Relaxed crystal structures

La16MnPd31B32C16 (I-42m), relaxed in r2SCAN:
{"group": "I-42m", "cell": {"a": 11.157, "c": 20.729}, "sites": [["La", "8i", 0.1232, 0.1232, 0.1268], ["La", "8i", 0.1256, 0.1256, 0.6234], ["La", "16j", 0.124, 0.3735, 0.8761], ["Mn", "2a", 0, 0, 0], ["Pd", "2b", 0, 0, 0.5], ["Pd", "4c", 0, 0.5, 0], ["Pd", "4d", 0, 0.5, 0.25], ["Pd", "4e", 0, 0, 0.2524], ["Pd", "8f", 0.2465, 0, 0], ["Pd", "8g", 0.2514, 0, 0.5], ["Pd", "8i", 0.2487, 0.2487, 0.0005], ["Pd", "8i", 0.2494, 0.2494, 0.2489], ["Pd", "16j", 0.0004, 0.2515, 0.2516], ["B", "8i", 0.1132, 0.1132, 0.9406], ["B", "8i", 0.125, 0.125, 0.3044], ["B", "8i", 0.1256, 0.1256, 0.4468], ["B", "8i", 0.1256, 0.1256, 0.7993], ["B", "16j", 0.1232, 0.3723, 0.0536], ["B", "16j", 0.1245, 0.3753, 0.196], ["C", "8i", 0.1259, 0.1259, 0.3756], ["C", "8i", 0.1259, 0.1259, 0.87], ["C", "16j", 0.1242, 0.3746, 0.1249]]}

La16MnPd31B32C16 (I-42m), relaxed in PBEsol:
{"group": "I-42m", "cell": {"a": 11.008, "c": 20.676}, "sites": [["La", "8i", 0.1233, 0.1233, 0.1249], ["La", "8i", 0.1254, 0.1254, 0.6243], ["La", "16j", 0.1245, 0.374, 0.8757], ["Mn", "2a", 0, 0, 0], ["Pd", "2b", 0, 0, 0.5], ["Pd", "4c", 0, 0.5, 0], ["Pd", "4d", 0, 0.5, 0.25], ["Pd", "4e", 0, 0, 0.2505], ["Pd", "8f", 0.2481, 0, 0], ["Pd", "8g", 0.251, 0, 0.5], ["Pd", "8i", 0.2491, 0.2491, 0.0004], ["Pd", "8i", 0.2495, 0.2495, 0.2494], ["Pd", "16j", 0, 0.2505, 0.2506], ["B", "8i", 0.1102, 0.1102, 0.9455], ["B", "8i", 0.1247, 0.1247, 0.3041], ["B", "8i", 0.1253, 0.1253, 0.4473], ["B", "8i", 0.1258, 0.1258, 0.8028], ["B", "16j", 0.1244, 0.3731, 0.0533], ["B", "16j", 0.1249, 0.375, 0.1964], ["C", "8i", 0.1254, 0.1254, 0.3757], ["C", "8i", 0.1257, 0.1257, 0.874], ["C", "16j", 0.1247, 0.3749, 0.1249]]}

La16Pd31B32C16Sb (I-42m), relaxed in r2SCAN:
{"group": "I-42m", "cell": {"a": 11.169, "c": 20.846}, "sites": [["La", "8i", 0.1238, 0.1238, 0.3728], ["La", "8i", 0.1259, 0.1259, 0.8765], ["La", "16j", 0.1243, 0.3746, 0.6245], ["Pd", "2a", 0, 0, 0], ["Pd", "4c", 0, 0.5, 0], ["Pd", "4d", 0, 0.5, 0.25], ["Pd", "4e", 0, 0, 0.2467], ["Pd", "8f", 0.2509, 0, 0], ["Pd", "8g", 0.2516, 0, 0.5], ["Pd", "8i", 0.2489, 0.2489, 0.2508], ["Pd", "8i", 0.2493, 0.2493, 0.4998], ["Pd", "16j", 0.0001, 0.2508, 0.2486], ["B", "8i", 0.1252, 0.1252, 0.196], ["B", "8i", 0.1258, 0.1258, 0.0543], ["B", "8i", 0.1259, 0.1259, 0.7018], ["B", "8i", 0.133, 0.133, 0.5613], ["B", "16j", 0.1242, 0.3734, 0.4443], ["B", "16j", 0.1246, 0.3749, 0.3027], ["C", "8i", 0.1251, 0.1251, 0.1251], ["C", "8i", 0.1258, 0.1258, 0.6315], ["C", "16j", 0.1247, 0.3752, 0.3735], ["Sb", "2b", 0, 0, 0.5]]}

La16Pd31HgB32C16 (I-42m), relaxed in r2SCAN:
{"group": "I-42m", "cell": {"a": 11.197, "c": 20.712}, "sites": [["La", "8i", 0.1251, 0.1251, 0.124], ["La", "8i", 0.1251, 0.1251, 0.6272], ["La", "16j", 0.1247, 0.3751, 0.3753], ["Pd", "2a", 0, 0, 0], ["Pd", "4c", 0, 0.5, 0], ["Pd", "4d", 0, 0.5, 0.25], ["Pd", "4e", 0, 0, 0.2477], ["Pd", "8f", 0.2506, 0, 0], ["Pd", "8g", 0.2512, 0, 0.5], ["Pd", "8i", 0.249, 0.249, 0.4995], ["Pd", "8i", 0.2496, 0.2496, 0.7493], ["Pd", "16j", 0.0004, 0.2511, 0.7511], ["Hg", "2b", 0, 0, 0.5], ["B", "8i", 0.125, 0.125, 0.2987], ["B", "8i", 0.1254, 0.1254, 0.8036], ["B", "8i", 0.1251, 0.1251, 0.9461], ["B", "8i", 0.1304, 0.1304, 0.4402], ["B", "16j", 0.1248, 0.3742, 0.5541], ["B", "16j", 0.1246, 0.3752, 0.6967], ["C", "8i", 0.1254, 0.1254, 0.8749], ["C", "8i", 0.1261, 0.1261, 0.3697], ["C", "16j", 0.1247, 0.3748, 0.6253]]}

La16FePd31B32C16 (I-42m), relaxed in r2SCAN:
{"group": "I-42m", "cell": {"a": 11.171, "c": 20.632}, "sites": [["La", "8i", 0.1237, 0.1237, 0.1253], ["La", "8i", 0.1254, 0.1254, 0.6243], ["La", "16j", 0.1244, 0.3738, 0.8757], ["Fe", "2a", 0, 0, 0], ["Pd", "2b", 0, 0, 0.5], ["Pd", "4c", 0, 0.5, 0], ["Pd", "4d", 0, 0.5, 0.25], ["Pd", "4e", 0, 0, 0.2509], ["Pd", "8f", 0.2486, 0, 0], ["Pd", "8g", 0.2508, 0, 0.5], ["Pd", "8i", 0.2494, 0.2494, 0.0006], ["Pd", "8i", 0.2499, 0.2499, 0.2495], ["Pd", "16j", 0.0003, 0.2508, 0.2507], ["B", "8i", 0.1113, 0.1113, 0.945], ["B", "8i", 0.1247, 0.1247, 0.3038], ["B", "8i", 0.1253, 0.1253, 0.4469], ["B", "8i", 0.1251, 0.1251, 0.8025], ["B", "16j", 0.1243, 0.3731, 0.0533], ["B", "16j", 0.1249, 0.3751, 0.1964], ["C", "8i", 0.125, 0.125, 0.8737], ["C", "8i", 0.1255, 0.1255, 0.3753], ["C", "16j", 0.1245, 0.3751, 0.1249]]}

La16FePd31B32C16 (I-42m), relaxed in PBEsol:
{"group": "I-42m", "cell": {"a": 11.011, "c": 20.649}, "sites": [["La", "8i", 0.1237, 0.1237, 0.1245], ["La", "8i", 0.1254, 0.1254, 0.6245], ["La", "16j", 0.1246, 0.3742, 0.8754], ["Fe", "2a", 0, 0, 0], ["Pd", "2b", 0, 0, 0.5], ["Pd", "4c", 0, 0.5, 0], ["Pd", "4d", 0, 0.5, 0.25], ["Pd", "4e", 0, 0, 0.2501], ["Pd", "8f", 0.2472, 0, 0], ["Pd", "8g", 0.2506, 0, 0.5], ["Pd", "8i", 0.2492, 0.2492, 0.0002], ["Pd", "8i", 0.2498, 0.2498, 0.2496], ["Pd", "16j", 0, 0.2503, 0.7497], ["B", "8i", 0.1111, 0.1111, 0.9468], ["B", "8i", 0.1247, 0.1247, 0.3039], ["B", "8i", 0.1253, 0.1253, 0.4472], ["B", "8i", 0.1255, 0.1255, 0.8037], ["B", "16j", 0.1248, 0.3734, 0.0531], ["B", "16j", 0.125, 0.375, 0.1964], ["C", "8i", 0.1253, 0.1253, 0.3755], ["C", "8i", 0.1251, 0.1251, 0.8751], ["C", "16j", 0.1248, 0.3749, 0.1248]]}

La16MnPd31B32C16 (I-42m), no spin, relaxed in r2SCAN:
{"group": "I-42m", "cell": {"a": 11.146, "c": 20.707}, "sites": [["La", "8i", 0.1235, 0.1235, 0.1253], ["La", "8i", 0.1254, 0.1254, 0.6243], ["La", "16j", 0.1245, 0.3739, 0.8758], ["Mn", "2a", 0, 0, 0], ["Pd", "2b", 0, 0, 0.5], ["Pd", "4c", 0, 0.5, 0], ["Pd", "4d", 0, 0.5, 0.25], ["Pd", "4e", 0, 0, 0.2507], ["Pd", "8f", 0.2484, 0, 0], ["Pd", "8g", 0.2511, 0, 0.5], ["Pd", "8i", 0.2498, 0.2498, 0.0012], ["Pd", "8i", 0.2496, 0.2496, 0.2495], ["Pd", "16j", 0.0001, 0.2507, 0.2506], ["B", "8i", 0.1076, 0.1076, 0.9449], ["B", "8i", 0.1246, 0.1246, 0.3045], ["B", "8i", 0.1251, 0.1251, 0.4471], ["B", "8i", 0.1256, 0.1256, 0.8032], ["B", "16j", 0.1245, 0.3728, 0.0537], ["B", "16j", 0.125, 0.3751, 0.1962], ["C", "8i", 0.1255, 0.1255, 0.3757], ["C", "8i", 0.1255, 0.1255, 0.874], ["C", "16j", 0.1245, 0.3751, 0.1251]]}

La16RuPd31B32C16 (I-42m), relaxed in r2SCAN:
{"group": "I-42m", "cell": {"a": 11.162, "c": 20.697}, "sites": [["La", "8i", 0.1241, 0.1241, 0.1254], ["La", "8i", 0.1252, 0.1252, 0.6247], ["La", "16j", 0.1248, 0.3747, 0.8752], ["Ru", "2a", 0, 0, 0], ["Pd", "2b", 0, 0, 0.5], ["Pd", "4c", 0, 0.5, 0], ["Pd", "4d", 0, 0.5, 0.25], ["Pd", "4e", 0, 0, 0.2502], ["Pd", "8f", 0.2509, 0, 0], ["Pd", "8g", 0.2505, 0, 0.5], ["Pd", "8i", 0.2494, 0.2494, 0.0004], ["Pd", "8i", 0.2496, 0.2496, 0.2496], ["Pd", "16j", 0, 0.2503, 0.7496], ["B", "8i", 0.1154, 0.1154, 0.9461], ["B", "8i", 0.1247, 0.1247, 0.3044], ["B", "8i", 0.125, 0.125, 0.447], ["B", "8i", 0.1258, 0.1258, 0.8035], ["B", "16j", 0.1253, 0.374, 0.0536], ["B", "16j", 0.125, 0.3749, 0.6962], ["C", "8i", 0.1252, 0.1252, 0.3757], ["C", "8i", 0.126, 0.126, 0.8744], ["C", "16j", 0.1249, 0.3749, 0.125]]}

La16IrPd31B32C16 (I-42m), relaxed in r2SCAN:
{"group": "I-42m", "cell": {"a": 11.172, "c": 20.672}, "sites": [["La", "8i", 0.1246, 0.1246, 0.1256], ["La", "8i", 0.1252, 0.1252, 0.6248], ["La", "16j", 0.1248, 0.3747, 0.8751], ["Ir", "2a", 0, 0, 0], ["Pd", "2b", 0, 0, 0.5], ["Pd", "4c", 0, 0.5, 0], ["Pd", "4d", 0, 0.5, 0.25], ["Pd", "4e", 0, 0, 0.2501], ["Pd", "8f", 0.2507, 0, 0], ["Pd", "8g", 0.2501, 0, 0.5], ["Pd", "8i", 0.2495, 0.2495, 0.0002], ["Pd", "8i", 0.2497, 0.2497, 0.2496], ["Pd", "16j", 0.0001, 0.2502, 0.7496], ["B", "8i", 0.117, 0.117, 0.9464], ["B", "8i", 0.1247, 0.1247, 0.304], ["B", "8i", 0.125, 0.125, 0.4468], ["B", "8i", 0.1257, 0.1257, 0.8035], ["B", "16j", 0.1255, 0.3742, 0.0535], ["B", "16j", 0.1249, 0.3749, 0.6962], ["C", "8i", 0.1252, 0.1252, 0.3754], ["C", "8i", 0.1257, 0.1257, 0.8746], ["C", "16j", 0.1249, 0.375, 0.1249]]}

La16Pd31PtB32C16 (I-42m), relaxed in r2SCAN:
{"group": "I-42m", "cell": {"a": 11.188, "c": 20.632}, "sites": [["La", "8i", 0.1251, 0.1251, 0.1249], ["La", "8i", 0.1249, 0.1249, 0.6254], ["La", "16j", 0.1249, 0.3748, 0.375], ["Pd", "2a", 0, 0, 0], ["Pd", "4c", 0, 0.5, 0], ["Pd", "4d", 0, 0.5, 0.25], ["Pd", "4e", 0, 0, 0.2499], ["Pd", "8f", 0.2499, 0, 0], ["Pd", "8g", 0.2506, 0, 0.5], ["Pd", "8i", 0.2496, 0.2496, 0.4999], ["Pd", "8i", 0.2499, 0.2499, 0.7498], ["Pd", "16j", 0, 0.2502, 0.7502], ["Pt", "2b", 0, 0, 0.5], ["B", "8i", 0.1223, 0.1223, 0.4462], ["B", "8i", 0.1252, 0.1252, 0.3031], ["B", "8i", 0.1249, 0.1249, 0.8035], ["B", "8i", 0.1251, 0.1251, 0.9466], ["B", "16j", 0.1253, 0.3747, 0.0534], ["B", "16j", 0.1249, 0.375, 0.1965], ["C", "8i", 0.1253, 0.1253, 0.3745], ["C", "8i", 0.1251, 0.1251, 0.8751], ["C", "16j", 0.125, 0.3749, 0.6249]]}

La16Pd31SnB32C16 (I-42m), relaxed in r2SCAN:
{"group": "I-42m", "cell": {"a": 11.161, "c": 20.866}, "sites": [["La", "8i", 0.1241, 0.1241, 0.3719], ["La", "8i", 0.1259, 0.1259, 0.8768], ["La", "16j", 0.1241, 0.3743, 0.6243], ["Pd", "2a", 0, 0, 0], ["Pd", "4c", 0, 0.5, 0], ["Pd", "4d", 0, 0.5, 0.25], ["Pd", "4e", 0, 0, 0.2463], ["Pd", "8f", 0.2511, 0, 0], ["Pd", "8g", 0.2509, 0, 0.5], ["Pd", "8i", 0.249, 0.249, 0.2508], ["Pd", "8i", 0.2488, 0.2488, 0.4998], ["Pd", "16j", 0.0004, 0.2511, 0.2482], ["Sn", "2b", 0, 0, 0.5], ["B", "8i", 0.1254, 0.1254, 0.1958], ["B", "8i", 0.1261, 0.1261, 0.0542], ["B", "8i", 0.1256, 0.1256, 0.7023], ["B", "8i", 0.1284, 0.1284, 0.5618], ["B", "16j", 0.1239, 0.3726, 0.4444], ["B", "16j", 0.1245, 0.3751, 0.3029], ["C", "8i", 0.1255, 0.1255, 0.125], ["C", "8i", 0.1258, 0.1258, 0.6321], ["C", "16j", 0.1245, 0.3752, 0.3736]]}

La16Pd31B32C16Bi (I-42m), relaxed in r2SCAN:
{"group": "I-42m", "cell": {"a": 11.188, "c": 20.864}, "sites": [["La", "8i", 0.1246, 0.1246, 0.3722], ["La", "8i", 0.1258, 0.1258, 0.8764], ["La", "16j", 0.1244, 0.3753, 0.1248], ["Pd", "2a", 0, 0, 0], ["Pd", "4c", 0, 0.5, 0], ["Pd", "4d", 0, 0.5, 0.25], ["Pd", "4e", 0, 0, 0.2467], ["Pd", "8f", 0.2507, 0, 0], ["Pd", "8g", 0.2553, 0, 0.5], ["Pd", "8i", 0.2489, 0.2489, 0.2508], ["Pd", "8i", 0.2497, 0.2497, 0.5], ["Pd", "16j", 0.0001, 0.2509, 0.2488], ["B", "8i", 0.1252, 0.1252, 0.1964], ["B", "8i", 0.1257, 0.1257, 0.0548], ["B", "8i", 0.1257, 0.1257, 0.7024], ["B", "8i", 0.1386, 0.1386, 0.5626], ["B", "16j", 0.1252, 0.3736, 0.4441], ["B", "16j", 0.1246, 0.3748, 0.3025], ["C", "8i", 0.1247, 0.1247, 0.1255], ["C", "8i", 0.1268, 0.1268, 0.6321], ["C", "16j", 0.1246, 0.3752, 0.3733], ["Bi", "2b", 0, 0, 0.5]]}
